Relaxed structures: Cu(001) on Nb2C(01−12) (anti-CdI2 structure)

The metal film is strained to fit the substrate, and the learned potential PET-MAD placed it. DFT then relaxed the substrate's upper half and the film's two nearest planes, with the rest of the film rigid.

The substrate's slab alone (20 C and 40 Nb atoms), relaxed in r2SCAN+rVV10:
60
Lattice="0 7.3519 0 -12.5077 0 0 0 0 26.245" pbc="T T F"
Nb -10.943 5.429 5.5
Nb -7.816 5.429 5.5
Nb -4.689 5.429 5.5
Nb -1.562 5.429 5.5
C -12.506 3.944 5.636
C -9.379 3.944 5.636
C -6.252 3.944 5.636
C -3.125 3.944 5.636
Nb -10.942 2.507 6.082
Nb -7.815 2.507 6.082
Nb -4.688 2.507 6.082
Nb -1.561 2.507 6.082
Nb -9.38 0.142 7.195
Nb -6.253 0.142 7.195
Nb -3.126 0.142 7.195
Nb 0.001 0.142 7.195
C -10.944 5.982 7.532
C -7.817 5.982 7.532
C -4.69 5.982 7.532
C -1.563 5.982 7.532
Nb -9.38 4.488 7.851
Nb -6.254 4.488 7.851
Nb -3.127 4.488 7.851
Nb 0 4.488 7.851
Nb -10.944 2.136 9.018
Nb -7.817 2.136 9.018
Nb -4.69 2.136 9.018
Nb -1.563 2.136 9.018
C -9.381 0.628 9.327
C -6.254 0.628 9.327
C -3.127 0.628 9.327
C 0 0.628 9.327
Nb -10.944 6.477 9.644
Nb -7.817 6.477 9.644
Nb -4.69 6.477 9.644
Nb -1.563 6.477 9.644
Nb -9.381 4.119 10.804
Nb -6.254 4.119 10.804
Nb -3.127 4.119 10.804
Nb 0 4.119 10.804
C -10.944 2.626 11.121
C -7.817 2.626 11.121
C -4.69 2.626 11.121
C -1.563 2.626 11.121
Nb -9.381 1.115 11.464
Nb -6.254 1.115 11.464
Nb -3.127 1.115 11.464
Nb 0 1.115 11.464
Nb -10.944 6.102 12.573
Nb -7.817 6.102 12.573
Nb -4.69 6.102 12.573
Nb -1.563 6.102 12.573
C -9.381 4.662 13.021
C -6.254 4.662 13.021
C -3.127 4.662 13.021
C 0 4.662 13.021
Nb -10.944 3.179 13.155
Nb -7.817 3.179 13.155
Nb -4.691 3.179 13.155
Nb -1.563 3.179 13.155

The strained film alone (60 Cu atoms), relaxed in r2SCAN+rVV10:
60
Lattice="0 7.3519 0 -12.5077 0 0 0 0 26.245" pbc="T T F"
Cu -11.846 1.253 15.311
Cu -9.344 1.253 15.311
Cu -6.843 1.253 15.311
Cu -4.341 1.253 15.311
Cu -1.84 1.253 15.311
Cu -11.846 3.704 15.311
Cu -9.344 3.704 15.311
Cu -6.843 3.704 15.311
Cu -4.341 3.704 15.311
Cu -1.84 3.704 15.311
Cu -11.846 6.155 15.311
Cu -9.344 6.155 15.311
Cu -6.843 6.155 15.311
Cu -4.341 6.155 15.311
Cu -1.84 6.155 15.311
Cu -10.596 0.028 17.09
Cu -8.094 0.028 17.09
Cu -5.593 0.028 17.09
Cu -3.091 0.028 17.09
Cu -0.59 0.028 17.09
Cu -10.596 2.479 17.09
Cu -8.094 2.479 17.09
Cu -5.593 2.479 17.09
Cu -3.091 2.479 17.09
Cu -0.59 2.479 17.09
Cu -10.596 4.929 17.09
Cu -8.094 4.929 17.09
Cu -5.593 4.929 17.09
Cu -3.091 4.929 17.09
Cu -0.59 4.929 17.09
Cu -11.847 1.254 18.937
Cu -9.346 1.254 18.937
Cu -6.844 1.254 18.937
Cu -4.342 1.254 18.937
Cu -1.841 1.254 18.937
Cu -11.847 3.705 18.937
Cu -9.346 3.705 18.937
Cu -6.844 3.705 18.937
Cu -4.342 3.705 18.937
Cu -1.841 3.705 18.937
Cu -11.847 6.156 18.937
Cu -9.346 6.156 18.937
Cu -6.844 6.156 18.937
Cu -4.342 6.156 18.937
Cu -1.841 6.156 18.937
Cu -10.596 0.029 20.718
Cu -8.095 0.029 20.718
Cu -5.593 0.029 20.718
Cu -3.092 0.029 20.718
Cu -0.59 0.029 20.718
Cu -10.596 2.48 20.718
Cu -8.095 2.48 20.718
Cu -5.593 2.48 20.718
Cu -3.092 2.48 20.718
Cu -0.59 2.48 20.718
Cu -10.596 4.93 20.718
Cu -8.095 4.93 20.718
Cu -5.593 4.93 20.718
Cu -3.092 4.93 20.718
Cu -0.59 4.93 20.718
